Relaxed structures from a DFT study of the gas-phase addition WO2Cl2 + SiH2Cl2 → WO(SiH2ClO)Cl3

They can include metastable forms and fragments. Learned potentials proposed many of the starting structures.

A free molecule (4 Cl, 2 H, 2 O, 1 Si and 1 W atoms, singlet), relaxed in ωB97X-D3(BJ):
10
pbc="F F F"
W -0.328 0.87 0.962
Cl 1.575 1.878 0.136
Cl 0.796 0.668 2.939
Cl -1.65 -0.874 1.679
O -1.336 2.174 1.181
O -0.676 0.305 -0.796
Si 0.128 -0.938 -1.518
H -0.824 -1.992 -1.909
H 0.948 -0.428 -2.63
Cl 1.367 -1.662 -0.043
